Relaxed structures: Pnma Ni2Ge(001) on Fm-3m CaF2(111)

4 cells of Ni2Ge(001) on 6 of CaF2(111), with [010] along [10-1]; the film is strained by +1.3% and −1.4% in the plane and +0.2% along its normal. The learned potential PET-MAD placed the film on the substrate, for up to three pairs of terminations. DFT then relaxed up to 6 Å on each side of the interface, with the rest of the substrate held and the rest of the film rigid, and the same atoms of each slab alone.

The interface (36 Ca, 72 F, 32 Ge and 64 Ni atoms), relaxed in r2SCAN+rVV10:
204
Lattice="3.8374 0 0 0 19.9395 0 0 0 46.08" pbc="T T F"
F 0.004 0.002 6.812
F 1.923 3.325 6.812
F 0.004 6.649 6.812
F 1.923 9.972 6.812
F 0.004 13.295 6.812
F 1.923 16.618 6.812
Ca 1.921 1.106 7.621
Ca 0.002 4.429 7.621
Ca 1.921 7.752 7.621
Ca 0.002 11.076 7.621
Ca 1.921 14.399 7.621
Ca 0.002 17.722 7.621
F 0.004 2.216 8.412
F 1.923 5.539 8.412
F 0.004 8.862 8.412
F 1.923 12.185 8.412
F 0.004 15.509 8.412
F 1.923 18.832 8.412
F 1.919 1.107 9.954
F 0 4.431 9.954
F 1.919 7.754 9.954
F 0 11.077 9.954
F 1.919 14.4 9.954
F 0 17.724 9.954
Ca 3.834 2.215 10.738
Ca 1.915 5.538 10.738
Ca 3.834 8.861 10.738
Ca 1.915 12.185 10.738
Ca 3.834 15.508 10.738
Ca 1.915 18.831 10.738
F 0 -0.002 11.527
F 1.919 3.322 11.527
F 0 6.645 11.527
F 1.919 9.968 11.527
F 0 13.291 11.527
F 1.919 16.615 11.527
F 0 2.216 13.098
F 1.919 5.539 13.098
F 0 8.862 13.098
F 1.919 12.185 13.098
F 0 15.508 13.098
F 1.919 18.832 13.098
Ca 0 0 13.881
Ca 1.919 3.323 13.881
Ca 0 6.646 13.881
Ca 1.919 9.97 13.881
Ca 0 13.293 13.881
Ca 1.919 16.616 13.881
F 1.919 1.108 14.664
F 0 4.431 14.664
F 1.919 7.754 14.664
F 0 11.077 14.664
F 1.919 14.401 14.664
F 0 17.724 14.664
F 0 0 16.231
F 1.919 3.323 16.231
F 0 6.646 16.231
F 1.919 9.97 16.231
F 0 13.293 16.231
F 1.919 16.616 16.231
Ca 1.919 1.108 17.014
Ca 0 4.431 17.014
Ca 1.919 7.754 17.014
Ca 0 11.077 17.014
Ca 1.919 14.401 17.014
Ca 0 17.724 17.014
F 0 2.216 17.797
F 1.919 5.539 17.797
F 0 8.862 17.797
F 1.919 12.185 17.797
F 0 15.508 17.797
F 1.919 18.832 17.797
F 1.913 1.099 19.367
F 3.817 4.436 19.362
F 1.905 7.773 19.357
F 0.005 11.069 19.367
F 1.938 14.406 19.362
F 0.013 17.743 19.357
Ca 3.82 2.202 20.149
Ca 1.892 5.553 20.114
Ca 1.934 12.172 20.149
Ca 0.025 15.523 20.114
Ca 3.828 8.878 20.167
Ca 1.927 18.848 20.167
F 1.891 3.32 20.9
F 3.804 6.685 20.909
F 0.026 13.29 20.9
F 1.951 16.655 20.91
F 1.908 9.951 20.975
F 0.009 19.92 20.975
F 1.865 5.567 22.401
F 0.05 15.536 22.401
F 3.772 2.174 22.473
F 1.982 12.145 22.474
F 3.814 8.912 22.579
F 1.94 18.881 22.58
Ca 1.887 3.375 23.212
Ca 3.738 6.617 23.227
Ca 0.029 13.345 23.212
Ca 2.016 16.586 23.228
Ca 3.807 0.02 23.377
Ca 1.946 9.989 23.377
F 3.819 4.451 23.87
F 1.933 14.421 23.873
F 1.794 7.652 24.049
F 0.123 17.621 24.048
F 1.786 1.255 24.136
F 0.13 11.225 24.136
Ni 1.035 2.046 25.982
Ni 1.068 7.197 25.982
Ni 0.879 12.014 25.983
Ni 0.845 17.168 25.981
Ni 1.012 4.725 26.306
Ni 0.902 14.695 26.305
Ni 1.002 9.684 26.558
Ni 0.91 19.654 26.558
Ge 2.927 3.398 26.677
Ge 2.825 13.368 26.678
Ge 2.938 8.414 26.824
Ge 2.811 18.384 26.823
Ni 2.966 6.076 27.257
Ni 2.785 16.046 27.257
Ni 2.911 1.121 27.362
Ni 2.838 11.091 27.362
Ni 0.987 2.896 28.198
Ni 0.929 12.866 28.198
Ni 0.969 7.761 28.288
Ni 0.941 17.731 28.287
Ge 1.022 5.445 28.53
Ge 0.891 15.414 28.529
Ge 0.974 0.581 28.668
Ge 0.936 10.552 28.668
Ni 2.92 4.224 29.291
Ni 2.871 9.205 29.296
Ni 2.83 14.194 29.291
Ni 2.876 19.174 29.295
Ni 2.882 6.7 29.829
Ni 2.862 16.669 29.829
Ni 2.877 1.733 29.883
Ni 2.867 11.703 29.884
Ge 0.962 3.033 30.545
Ge 0.944 13.003 30.545
Ge 0.957 7.987 30.57
Ge 0.949 17.957 30.57
Ni 0.958 5.361 30.931
Ni 0.948 15.331 30.931
Ni 0.954 0.34 30.983
Ni 0.951 10.31 30.983
Ni 2.871 3.609 31.79
Ni 2.871 8.594 31.79
Ni 2.871 13.579 31.79
Ni 2.871 18.564 31.79
Ge 2.872 0.94 32.189
Ge 2.872 5.925 32.189
Ge 2.872 10.91 32.189
Ge 2.872 15.895 32.189
Ni 0.952 2.215 32.865
Ni 0.952 7.2 32.865
Ni 0.952 12.185 32.865
Ni 0.952 17.17 32.865
Ni 0.953 4.707 33.466
Ni 0.953 9.692 33.466
Ni 0.953 14.677 33.466
Ni 0.953 19.662 33.466
Ge 2.872 3.433 34.143
Ge 2.872 8.418 34.143
Ge 2.872 13.403 34.143
Ge 2.872 18.387 34.143
Ni 2.871 1.12 34.517
Ni 2.871 6.105 34.517
Ni 2.871 11.09 34.517
Ni 2.871 16.075 34.517
Ni 0.952 2.858 35.41
Ni 0.952 7.843 35.41
Ni 0.952 12.828 35.41
Ni 0.952 17.812 35.41
Ge 0.953 0.518 35.778
Ge 0.953 5.503 35.778
Ge 0.953 10.488 35.778
Ge 0.953 15.473 35.778
Ni 2.873 4.247 36.446
Ni 2.873 9.232 36.446
Ni 2.873 14.217 36.446
Ni 2.873 19.202 36.446
Ni 2.872 1.745 36.95
Ni 2.872 6.73 36.95
Ni 2.872 11.714 36.95
Ni 2.872 16.699 36.95
Ge 0.953 2.88 37.822
Ge 0.953 7.865 37.822
Ge 0.953 12.85 37.822
Ge 0.953 17.835 37.822
Ni 0.953 0.278 38.142
Ni 0.953 5.262 38.142
Ni 0.953 10.247 38.142
Ni 0.953 15.232 38.142
Ni 2.872 3.617 38.859
Ni 2.872 8.602 38.859
Ni 2.872 13.587 38.859
Ni 2.872 18.572 38.859
Ge 2.873 1.081 39.309
Ge 2.873 6.066 39.309
Ge 2.873 11.051 39.309
Ge 2.873 16.036 39.309

The strained slab of Pnma Ni2Ge(001) alone (32 Ge and 64 Ni atoms), relaxed in r2SCAN+rVV10:
96
Lattice="3.8374 0 0 0 19.9395 0 0 0 26.88" pbc="T T F"
Ni 0.949 2.079 6.826
Ni 0.949 7.064 6.826
Ni 0.949 12.049 6.826
Ni 0.949 17.034 6.826
Ni 0.949 4.699 7.191
Ni 0.949 9.684 7.191
Ni 0.949 14.668 7.191
Ni 0.949 19.653 7.191
Ge 2.868 3.391 7.39
Ge 2.868 8.376 7.39
Ge 2.868 13.36 7.39
Ge 2.868 18.345 7.39
Ni 2.868 1.091 8.053
Ni 2.868 6.076 8.053
Ni 2.868 11.061 8.053
Ni 2.868 16.046 8.053
Ni 0.949 2.896 9.033
Ni 0.949 7.881 9.033
Ni 0.949 12.866 9.033
Ni 0.949 17.851 9.033
Ge 0.949 0.547 9.347
Ge 0.949 5.531 9.347
Ge 0.949 10.516 9.347
Ge 0.949 15.501 9.347
Ni 2.868 4.256 10.05
Ni 2.868 9.241 10.05
Ni 2.868 14.226 10.05
Ni 2.868 19.211 10.05
Ni 2.867 1.755 10.591
Ni 2.867 6.74 10.591
Ni 2.867 11.725 10.591
Ni 2.867 16.71 10.591
Ge 0.948 3.048 11.324
Ge 0.948 8.033 11.324
Ge 0.948 13.018 11.324
Ge 0.948 18.003 11.324
Ni 0.948 0.398 11.71
Ni 0.948 5.383 11.71
Ni 0.948 10.368 11.71
Ni 0.948 15.353 11.71
Ni 2.866 3.656 12.54
Ni 2.866 8.641 12.54
Ni 2.866 13.626 12.54
Ni 2.866 18.611 12.54
Ge 2.867 0.987 12.94
Ge 2.867 5.972 12.94
Ge 2.867 10.957 12.94
Ge 2.867 15.942 12.94
Ni 0.947 2.262 13.616
Ni 0.947 7.247 13.616
Ni 0.947 12.232 13.616
Ni 0.947 17.216 13.616
Ni 0.948 4.754 14.217
Ni 0.948 9.739 14.217
Ni 0.948 14.724 14.217
Ni 0.948 19.709 14.217
Ge 2.867 3.48 14.894
Ge 2.867 8.465 14.894
Ge 2.867 13.45 14.894
Ge 2.867 18.434 14.894
Ni 2.866 1.167 15.268
Ni 2.866 6.152 15.268
Ni 2.866 11.137 15.268
Ni 2.866 16.122 15.268
Ni 0.948 2.905 16.161
Ni 0.948 7.89 16.161
Ni 0.948 12.874 16.161
Ni 0.948 17.859 16.161
Ge 0.948 0.565 16.529
Ge 0.948 5.55 16.529
Ge 0.948 10.535 16.529
Ge 0.948 15.52 16.529
Ni 2.868 4.294 17.197
Ni 2.868 9.279 17.197
Ni 2.868 14.264 17.197
Ni 2.868 19.249 17.197
Ni 2.867 1.792 17.701
Ni 2.867 6.776 17.701
Ni 2.867 11.761 17.701
Ni 2.867 16.746 17.701
Ge 0.948 2.927 18.573
Ge 0.948 7.912 18.573
Ge 0.948 12.897 18.573
Ge 0.948 17.882 18.573
Ni 0.948 0.325 18.892
Ni 0.948 5.309 18.892
Ni 0.948 10.294 18.892
Ni 0.948 15.279 18.892
Ni 2.867 3.664 19.61
Ni 2.867 8.649 19.61
Ni 2.867 13.634 19.61
Ni 2.867 18.619 19.61
Ge 2.868 1.128 20.059
Ge 2.868 6.113 20.059
Ge 2.868 11.098 20.059
Ge 2.868 16.083 20.059

The interface (36 Ca, 72 F, 32 Ge and 64 Ni atoms), relaxed in r2SCAN+rVV10:
204
Lattice="3.8374 0 0 0 19.9395 0 0 0 46.08" pbc="T T F"
F 0.004 0.002 6.749
F 1.923 3.325 6.749
F 0.004 6.649 6.749
F 1.923 9.972 6.749
F 0.004 13.295 6.749
F 1.923 16.618 6.749
Ca 1.921 1.106 7.557
Ca 0.002 4.429 7.557
Ca 1.921 7.752 7.557
Ca 0.002 11.076 7.557
Ca 1.921 14.399 7.557
Ca 0.002 17.722 7.557
F 0.004 2.216 8.348
F 1.923 5.539 8.348
F 0.004 8.862 8.348
F 1.923 12.185 8.348
F 0.004 15.509 8.348
F 1.923 18.832 8.348
F 1.919 1.107 9.89
F 0 4.431 9.89
F 1.919 7.754 9.89
F 0 11.077 9.89
F 1.919 14.4 9.89
F 0 17.724 9.89
Ca 3.834 2.215 10.674
Ca 1.915 5.538 10.674
Ca 3.834 8.861 10.674
Ca 1.915 12.185 10.674
Ca 3.834 15.508 10.674
Ca 1.915 18.831 10.674
F 0 -0.002 11.463
F 1.919 3.322 11.463
F 0 6.645 11.463
F 1.919 9.968 11.463
F 0 13.291 11.463
F 1.919 16.615 11.463
F 0 2.216 13.034
F 1.919 5.539 13.034
F 0 8.862 13.034
F 1.919 12.185 13.034
F 0 15.508 13.034
F 1.919 18.832 13.034
Ca 0 0 13.817
Ca 1.919 3.323 13.817
Ca 0 6.646 13.817
Ca 1.919 9.97 13.817
Ca 0 13.293 13.817
Ca 1.919 16.616 13.817
F 1.919 1.108 14.6
F 0 4.431 14.6
F 1.919 7.754 14.6
F 0 11.077 14.6
F 1.919 14.401 14.6
F 0 17.724 14.6
F 0 0 16.167
F 1.919 3.323 16.167
F 0 6.646 16.167
F 1.919 9.97 16.167
F 0 13.293 16.167
F 1.919 16.616 16.167
Ca 1.919 1.108 16.95
Ca 0 4.431 16.95
Ca 1.919 7.754 16.95
Ca 0 11.077 16.95
Ca 1.919 14.401 16.95
Ca 0 17.724 16.95
F 0 2.216 17.734
F 1.919 5.539 17.734
F 0 8.862 17.734
F 1.919 12.185 17.734
F 0 15.508 17.734
F 1.919 18.832 17.734
F 1.912 1.091 19.31
F 3.813 4.44 19.301
F 1.902 7.768 19.29
F 0.01 11.061 19.311
F 1.947 14.409 19.302
F 0.021 17.738 19.291
Ca 3.816 2.201 20.08
Ca 1.885 5.559 20.064
Ca 3.83 8.865 20.107
Ca 1.944 12.171 20.08
Ca 0.037 15.528 20.065
Ca 1.93 18.835 20.107
F 1.884 3.323 20.831
F 0.04 13.294 20.832
F 3.792 6.693 20.865
F 1.915 9.923 20.922
F 1.97 16.663 20.865
F 0.009 19.893 20.923
F 3.763 2.143 22.384
F 1.84 5.587 22.351
F 2.003 12.114 22.384
F 0.088 15.559 22.353
F 3.832 8.896 22.565
F 1.935 18.867 22.565
Ca 1.848 3.364 23.132
Ca 0.079 13.333 23.134
Ca 3.744 6.608 23.212
Ca 2.023 16.58 23.212
Ca 3.811 0.032 23.313
Ca 1.955 10.002 23.31
F 3.75 4.412 23.747
F 2.015 14.382 23.746
F 1.804 1.277 24.077
F 1.822 7.59 24.116
F 0.13 11.246 24.077
F 0.111 17.564 24.12
Ni 1.17 1.911 26.124
Ni 1.208 7.016 26.139
Ni 0.804 11.878 26.125
Ni 0.758 16.992 26.139
Ge 1.108 4.356 26.372
Ge 0.868 14.323 26.374
Ge 0.919 9.345 26.484
Ge 1.062 19.316 26.484
Ni 3.011 0.597 27.214
Ni 3.041 5.59 27.165
Ni 2.805 10.568 27.218
Ni 2.77 15.558 27.163
Ni 3.024 3.128 27.469
Ni 2.79 13.097 27.468
Ni 2.967 8.112 27.621
Ni 2.843 18.081 27.628
Ge 1.064 1.87 28.385
Ge 1.036 6.793 28.385
Ge 0.916 11.838 28.387
Ge 0.94 16.76 28.384
Ni 1.063 4.428 28.775
Ni 0.989 9.485 28.837
Ni 0.916 14.397 28.777
Ni 0.988 19.458 28.837
Ni 2.964 1.221 29.624
Ni 2.944 6.179 29.616
Ni 2.853 11.191 29.624
Ni 2.87 16.147 29.616
Ge 2.969 3.845 29.978
Ge 2.914 8.839 30
Ge 2.848 13.813 29.979
Ge 2.9 18.809 30.001
Ni 1.047 2.606 30.698
Ni 1 7.589 30.695
Ni 0.934 12.576 30.699
Ni 0.977 17.559 30.694
Ni 0.988 0.111 31.307
Ni 0.992 5.094 31.279
Ni 0.987 10.081 31.306
Ni 0.983 15.064 31.28
Ge 2.906 1.368 31.966
Ge 2.906 6.353 31.966
Ge 2.906 11.338 31.966
Ge 2.906 16.323 31.966
Ni 2.907 3.683 32.366
Ni 2.907 8.668 32.366
Ni 2.907 13.653 32.366
Ni 2.907 18.638 32.366
Ni 0.988 1.975 33.201
Ni 0.988 6.96 33.201
Ni 0.988 11.945 33.201
Ni 0.988 16.93 33.201
Ge 0.988 4.292 33.6
Ge 0.988 9.277 33.6
Ge 0.988 14.261 33.6
Ge 0.988 19.246 33.6
Ni 2.906 0.581 34.276
Ni 2.906 5.566 34.276
Ni 2.906 10.551 34.276
Ni 2.906 15.536 34.276
Ni 2.909 3.056 34.815
Ni 2.909 8.04 34.815
Ni 2.909 13.025 34.815
Ni 2.909 18.01 34.815
Ge 0.991 1.826 35.591
Ge 0.991 6.811 35.591
Ge 0.991 11.796 35.591
Ge 0.991 16.781 35.591
Ni 0.99 4.476 35.919
Ni 0.99 9.461 35.919
Ni 0.99 14.445 35.919
Ni 0.99 19.43 35.919
Ni 2.909 1.235 36.807
Ni 2.909 6.22 36.807
Ni 2.909 11.205 36.807
Ni 2.909 16.19 36.807
Ge 2.909 3.835 37.099
Ge 2.909 8.819 37.099
Ge 2.909 13.804 37.099
Ge 2.909 18.789 37.099
Ni 0.992 2.59 38.034
Ni 0.992 7.575 38.034
Ni 0.992 12.559 38.034
Ni 0.992 17.544 38.034
Ni 0.992 0.129 38.343
Ni 0.992 5.114 38.343
Ni 0.992 10.099 38.343
Ni 0.992 15.083 38.343
Ge 2.913 1.325 39.223
Ge 2.913 6.31 39.223
Ge 2.913 11.295 39.223
Ge 2.913 16.28 39.223
Ni 2.913 3.756 39.324
Ni 2.913 8.741 39.324
Ni 2.913 13.725 39.324
Ni 2.913 18.71 39.324

The strained slab of Pnma Ni2Ge(001) alone (32 Ge and 64 Ni atoms), relaxed in r2SCAN+rVV10:
96
Lattice="3.8374 0 0 0 19.9395 0 0 0 26.88" pbc="T T F"
Ni 0.994 1.995 6.891
Ni 0.994 6.98 6.891
Ni 0.994 11.965 6.891
Ni 0.994 16.95 6.891
Ge 0.994 4.406 6.997
Ge 0.994 9.391 6.997
Ge 0.994 14.376 6.997
Ge 0.994 19.36 6.997
Ni 2.913 0.641 7.856
Ni 2.913 5.626 7.856
Ni 2.913 10.611 7.856
Ni 2.913 15.596 7.856
Ni 2.913 3.168 8.168
Ni 2.913 8.153 8.168
Ni 2.913 13.138 8.167
Ni 2.913 18.123 8.167
Ge 0.994 1.882 9.113
Ge 0.994 6.867 9.113
Ge 0.994 11.852 9.113
Ge 0.994 16.837 9.113
Ni 0.994 4.481 9.424
Ni 0.994 9.466 9.424
Ni 0.994 14.451 9.424
Ni 0.994 19.435 9.424
Ni 2.913 1.219 10.29
Ni 2.913 6.204 10.29
Ni 2.913 11.189 10.29
Ni 2.912 16.174 10.29
Ge 2.913 3.877 10.64
Ge 2.913 8.862 10.64
Ge 2.913 13.847 10.64
Ge 2.913 18.832 10.64
Ni 0.994 2.648 11.37
Ni 0.994 7.633 11.37
Ni 0.994 12.618 11.37
Ni 0.994 17.603 11.37
Ni 0.994 0.145 11.946
Ni 0.994 5.13 11.946
Ni 0.994 10.114 11.946
Ni 0.994 15.099 11.946
Ge 2.912 1.406 12.628
Ge 2.912 6.391 12.628
Ge 2.912 11.376 12.628
Ge 2.912 16.36 12.628
Ni 2.913 3.721 13.028
Ni 2.913 8.706 13.028
Ni 2.913 13.691 13.028
Ni 2.913 18.676 13.028
Ni 0.993 2.013 13.863
Ni 0.993 6.998 13.863
Ni 0.993 11.983 13.863
Ni 0.993 16.968 13.863
Ge 0.993 4.33 14.262
Ge 0.993 9.314 14.262
Ge 0.993 14.299 14.262
Ge 0.993 19.284 14.262
Ni 2.912 0.619 14.938
Ni 2.912 5.604 14.938
Ni 2.912 10.589 14.938
Ni 2.912 15.574 14.938
Ni 2.915 3.093 15.477
Ni 2.915 8.078 15.477
Ni 2.915 13.063 15.477
Ni 2.915 18.048 15.477
Ge 0.997 1.864 16.253
Ge 0.997 6.849 16.253
Ge 0.997 11.834 16.253
Ge 0.997 16.819 16.253
Ni 0.996 4.514 16.581
Ni 0.996 9.498 16.581
Ni 0.996 14.483 16.581
Ni 0.996 19.468 16.581
Ni 2.915 1.273 17.469
Ni 2.915 6.258 17.469
Ni 2.915 11.242 17.469
Ni 2.915 16.227 17.469
Ge 2.914 3.872 17.761
Ge 2.914 8.857 17.761
Ge 2.914 13.842 17.761
Ge 2.914 18.827 17.761
Ni 0.997 2.627 18.696
Ni 0.997 7.612 18.696
Ni 0.997 12.597 18.696
Ni 0.997 17.582 18.696
Ni 0.998 0.167 19.005
Ni 0.998 5.152 19.005
Ni 0.998 10.136 19.005
Ni 0.998 15.121 19.005
Ge 2.919 1.363 19.885
Ge 2.919 6.348 19.885
Ge 2.919 11.333 19.885
Ge 2.919 16.317 19.885
Ni 2.918 3.793 19.985
Ni 2.918 8.778 19.985
Ni 2.918 13.763 19.985
Ni 2.918 18.748 19.985

The interface (36 Ca, 72 F, 32 Ge and 64 Ni atoms), relaxed in r2SCAN+rVV10:
204
Lattice="3.8374 0 0 0 19.9395 0 0 0 46.08" pbc="T T F"
F 0.004 0.002 6.686
F 1.923 3.325 6.686
F 0.004 6.649 6.686
F 1.923 9.972 6.686
F 0.004 13.295 6.686
F 1.923 16.618 6.686
Ca 1.921 1.106 7.495
Ca 0.002 4.429 7.495
Ca 1.921 7.752 7.495
Ca 0.002 11.076 7.495
Ca 1.921 14.399 7.495
Ca 0.002 17.722 7.495
F 0.004 2.216 8.286
F 1.923 5.539 8.286
F 0.004 8.862 8.286
F 1.923 12.185 8.286
F 0.004 15.509 8.286
F 1.923 18.832 8.286
F 1.919 1.107 9.828
F 0 4.431 9.828
F 1.919 7.754 9.828
F 0 11.077 9.828
F 1.919 14.4 9.828
F 0 17.724 9.828
Ca 3.834 2.215 10.612
Ca 1.915 5.538 10.612
Ca 3.834 8.861 10.612
Ca 1.915 12.185 10.612
Ca 3.834 15.508 10.612
Ca 1.915 18.831 10.612
F 0 -0.002 11.4
F 1.919 3.322 11.4
F 0 6.645 11.4
F 1.919 9.968 11.4
F 0 13.291 11.4
F 1.919 16.615 11.4
F 0 2.216 12.972
F 1.919 5.539 12.972
F 0 8.862 12.972
F 1.919 12.185 12.972
F 0 15.508 12.972
F 1.919 18.832 12.972
Ca 0 0 13.755
Ca 1.919 3.323 13.755
Ca 0 6.646 13.755
Ca 1.919 9.97 13.755
Ca 0 13.293 13.755
Ca 1.919 16.616 13.755
F 1.919 1.108 14.538
F 0 4.431 14.538
F 1.919 7.754 14.538
F 0 11.077 14.538
F 1.919 14.401 14.538
F 0 17.724 14.538
F 0 0 16.105
F 1.919 3.323 16.105
F 0 6.646 16.105
F 1.919 9.97 16.105
F 0 13.293 16.105
F 1.919 16.616 16.105
Ca 1.919 1.108 16.888
Ca 0 4.431 16.888
Ca 1.919 7.754 16.888
Ca 0 11.077 16.888
Ca 1.919 14.401 16.888
Ca 0 17.724 16.888
F 0 2.216 17.671
F 1.919 5.539 17.671
F 0 8.862 17.671
F 1.919 12.185 17.671
F 0 15.508 17.671
F 1.919 18.832 17.671
F 1.918 1.108 19.222
F 3.837 4.437 19.237
F 1.918 7.765 19.244
F 1.918 14.417 19.23
F 0 17.733 19.219
F 0 11.04 19.257
Ca 3.836 2.194 20.007
Ca 1.917 5.534 20.015
Ca 1.918 12.194 19.989
Ca 3.837 15.544 20.003
Ca 1.918 18.854 20.023
Ca 3.837 8.829 20.059
F 0 13.3 20.74
F 1.917 3.304 20.776
F 3.836 6.662 20.828
F 1.918 16.667 20.796
F 3.836 19.923 20.793
F 1.918 9.927 20.879
F 3.835 2.128 22.324
F 1.917 5.529 22.301
F 1.918 12.233 22.28
F 0 15.538 22.295
F 1.917 18.95 22.384
F 3.836 8.75 22.6
Ca 0 13.349 23.049
Ca 1.916 3.288 23.09
Ca 1.917 16.692 23.122
Ca 3.836 0.011 23.22
Ca 3.835 6.495 23.229
Ca 1.918 10.111 23.168
F 3.835 4.324 23.773
F 3.836 11.187 23.784
F 1.919 14.445 23.775
F 3.836 17.727 23.808
F 1.916 1.211 24.097
F 1.915 7.019 24.469
Ge 1.909 4.157 26.24
Ge 1.907 9.426 26.25
Ge 1.907 14.17 26.248
Ge 1.909 19.011 26.21
Ni 1.909 1.564 26.512
Ni 1.909 6.553 26.52
Ni 1.907 11.766 26.648
Ni 1.907 16.505 26.718
Ni 3.827 19.868 27.349
Ni 3.827 4.929 27.416
Ni 3.826 10.018 27.435
Ni 3.825 14.916 27.402
Ge 3.827 2.292 27.631
Ge 3.827 7.299 27.631
Ge 3.825 17.282 27.727
Ge 3.825 12.336 27.755
Ni 1.908 8.471 28.443
Ni 1.908 3.461 28.525
Ni 1.907 18.441 28.544
Ni 1.907 13.506 28.604
Ni 1.907 0.989 28.987
Ni 1.908 5.975 28.986
Ni 1.907 10.967 29.062
Ni 1.906 15.966 29.137
Ge 3.826 4.722 29.74
Ge 3.826 9.69 29.746
Ge 3.826 19.699 29.718
Ge 3.825 14.701 29.767
Ni 3.826 2.366 30.061
Ni 3.826 7.346 30.055
Ni 3.826 12.351 30.118
Ni 3.825 17.367 30.118
Ni 1.907 4.143 30.986
Ni 1.907 9.109 30.977
Ni 1.906 14.112 31.028
Ni 1.907 19.129 30.988
Ge 1.907 1.82 31.332
Ge 1.907 6.796 31.333
Ge 1.907 11.789 31.359
Ge 1.906 16.812 31.381
Ni 3.826 0.56 32.047
Ni 3.826 5.545 32.047
Ni 3.826 10.53 32.047
Ni 3.826 15.515 32.047
Ni 3.825 3.053 32.645
Ni 3.825 8.038 32.645
Ni 3.825 13.023 32.645
Ni 3.825 18.008 32.645
Ge 1.906 4.327 33.323
Ge 1.906 9.312 33.323
Ge 1.906 14.297 33.323
Ge 1.906 19.282 33.323
Ni 1.907 1.658 33.723
Ni 1.907 6.643 33.723
Ni 1.907 11.628 33.723
Ni 1.907 16.613 33.723
Ni 3.825 4.935 34.558
Ni 3.825 9.92 34.558
Ni 3.825 14.905 34.558
Ni 3.825 19.89 34.558
Ge 3.825 2.281 34.937
Ge 3.825 7.266 34.937
Ge 3.825 12.251 34.937
Ge 3.825 17.236 34.937
Ni 1.905 3.564 35.67
Ni 1.905 8.549 35.67
Ni 1.905 13.534 35.67
Ni 1.905 18.519 35.67
Ni 1.907 1.082 36.225
Ni 1.907 6.067 36.225
Ni 1.907 11.052 36.225
Ni 1.907 16.037 36.225
Ge 3.825 4.788 36.908
Ge 3.825 9.773 36.908
Ge 3.825 14.758 36.908
Ge 3.825 19.743 36.908
Ni 3.825 2.468 37.231
Ni 3.825 7.453 37.231
Ni 3.825 12.438 37.231
Ni 3.825 17.423 37.231
Ni 1.907 4.241 38.201
Ni 1.907 9.226 38.201
Ni 1.907 14.21 38.201
Ni 1.907 19.195 38.201
Ge 1.908 1.94 38.867
Ge 1.908 6.925 38.867
Ge 1.908 11.91 38.867
Ge 1.908 16.895 38.867
Ni 3.826 0.657 39.047
Ni 3.826 5.642 39.047
Ni 3.826 10.627 39.047
Ni 3.826 15.612 39.047
Ni 3.825 3.258 39.444
Ni 3.825 8.243 39.444
Ni 3.825 13.228 39.444
Ni 3.825 18.213 39.444

The strained slab of Pnma Ni2Ge(001) alone (32 Ge and 64 Ni atoms), relaxed in r2SCAN+rVV10:
96
Lattice="3.8374 0 0 0 19.9395 0 0 0 26.88" pbc="T T F"
Ge 1.904 4.195 6.787
Ge 1.904 9.181 6.787
Ge 1.903 14.164 6.787
Ge 1.903 19.151 6.787
Ni 1.904 1.593 7.28
Ni 1.904 6.576 7.281
Ni 1.904 11.563 7.28
Ni 1.903 16.545 7.281
Ni 3.822 4.966 8.011
Ni 3.822 9.952 8.011
Ni 3.822 14.936 8.011
Ni 3.822 19.921 8.011
Ge 3.822 2.352 8.297
Ge 3.822 7.337 8.297
Ge 3.822 12.322 8.297
Ge 3.822 17.306 8.296
Ni 1.904 3.515 9.126
Ni 1.904 8.499 9.125
Ni 1.903 13.485 9.126
Ni 1.903 18.469 9.125
Ni 1.904 1.006 9.695
Ni 1.904 5.991 9.696
Ni 1.904 10.976 9.695
Ni 1.903 15.961 9.696
Ge 3.822 4.732 10.355
Ge 3.822 9.717 10.355
Ge 3.822 14.702 10.355
Ge 3.822 19.687 10.355
Ni 3.822 2.391 10.703
Ni 3.822 7.377 10.703
Ni 3.822 12.361 10.703
Ni 3.822 17.346 10.703
Ni 1.904 4.151 11.612
Ni 1.904 9.136 11.612
Ni 1.904 14.12 11.612
Ni 1.904 19.106 11.612
Ge 1.904 1.836 11.976
Ge 1.904 6.822 11.977
Ge 1.904 11.806 11.976
Ge 1.904 16.792 11.977
Ni 3.823 0.563 12.666
Ni 3.823 5.547 12.666
Ni 3.823 10.532 12.666
Ni 3.823 15.517 12.666
Ni 3.822 3.055 13.264
Ni 3.822 8.04 13.264
Ni 3.822 13.025 13.264
Ni 3.822 18.01 13.264
Ge 1.903 4.329 13.942
Ge 1.903 9.314 13.942
Ge 1.903 14.299 13.942
Ge 1.903 19.284 13.942
Ni 1.904 1.66 14.342
Ni 1.904 6.645 14.342
Ni 1.904 11.63 14.342
Ni 1.904 16.615 14.342
Ni 3.821 4.937 15.177
Ni 3.821 9.922 15.177
Ni 3.821 14.907 15.177
Ni 3.821 19.892 15.177
Ge 3.822 2.284 15.556
Ge 3.822 7.269 15.556
Ge 3.822 12.253 15.556
Ge 3.822 17.238 15.556
Ni 1.902 3.567 16.289
Ni 1.902 8.551 16.289
Ni 1.902 13.536 16.289
Ni 1.902 18.521 16.289
Ni 1.904 1.084 16.844
Ni 1.904 6.069 16.844
Ni 1.904 11.054 16.844
Ni 1.904 16.039 16.844
Ge 3.822 4.79 17.526
Ge 3.822 9.775 17.526
Ge 3.822 14.76 17.526
Ge 3.822 19.745 17.526
Ni 3.822 2.47 17.85
Ni 3.822 7.455 17.85
Ni 3.822 12.44 17.85
Ni 3.822 17.425 17.85
Ni 1.904 4.243 18.82
Ni 1.904 9.228 18.82
Ni 1.904 14.213 18.82
Ni 1.904 19.197 18.82
Ge 1.905 1.942 19.486
Ge 1.905 6.927 19.486
Ge 1.905 11.912 19.486
Ge 1.905 16.897 19.486
Ni 3.823 0.659 19.666
Ni 3.823 5.644 19.666
Ni 3.823 10.629 19.666
Ni 3.823 15.614 19.666
Ni 3.822 3.26 20.062
Ni 3.822 8.245 20.062
Ni 3.822 13.23 20.062
Ni 3.822 18.215 20.062
